Relaxed surfaces of UCoAs2 (P4/nmm)

Miller indices refer to the conventional cell with roughly a = 4.0 Å, c = 9.0 Å. A slab's termination, or an adsorbate's site, needn't be the most stable one. Unless it was free, the lattice is the bulk crystal's, which may come from another functional.

A (001) slab (4 As, 2 Co and 2 U atoms, net moment 1.8 μB), relaxed in RPBE with the first 4 atoms held:
8
Lattice="4.0213 0 0 0 4.0213 0 0 0 22.1352" pbc="T T F"
U 3.016 3.016 6.706
As 1.005 1.005 7.159
Co 3.016 1.005 8.682
Co 1.005 3.016 8.682
As 3.016 3.016 10.114
U 1.005 1.005 10.935
As 3.016 1.005 13.194
As 1.005 3.016 13.194

A (001) slab with H added as an adsorbate (8 As, 4 Co, 1 H and 4 U atoms, net moment 3.7 μB), relaxed in RPBE with the first 8 atoms held:
17
Lattice="4.0213 4.0213 0 -4.0213 4.0213 0 0 0 22.1352" pbc="T T F"
U -1.005 3.016 6.706
U 3.016 3.016 6.706
As 1.005 1.005 7.159
As 1.005 5.027 7.159
Co -1.005 1.005 8.682
Co -3.016 3.016 8.682
Co 1.005 3.016 8.682
Co -1.005 5.027 8.682
As -0.994 3.016 10.113
As 3.004 3.016 10.113
U -3.016 4.996 10.951
U 1.005 5.057 10.951
As 1.005 3.016 13.067
As -1.005 1.005 13.156
As -3.016 3.016 13.238
As -1.005 5.027 13.156
H 1.005 3.016 14.586

A (001) slab with CO added as an adsorbate (8 As, 1 C, 4 Co, 1 O and 4 U atoms, net moment 2 μB), relaxed in RPBE with the first 8 atoms held:
18
Lattice="4.0213 4.0213 0 -4.0213 4.0213 0 0 0 22.1352" pbc="T T F"
As -1.005 1.005 6.468
As -3.016 3.016 6.468
As 1.005 3.016 6.468
As -1.005 5.027 6.468
U 1.005 1.005 8.73
U 1.005 5.027 8.73
As -1.005 3.016 9.554
As 3.016 3.016 9.554
Co -1.005 1.005 10.901
Co 1.011 3.019 10.986
Co -1.005 5.029 10.986
Co 1 7.04 10.985
As 0.88 1.005 12.412
As 1.131 5.026 12.412
U -1.006 3.226 13.1
U -1.005 6.859 13.089
C -1.01 4.899 14.626
O -1.01 5.972 15.281
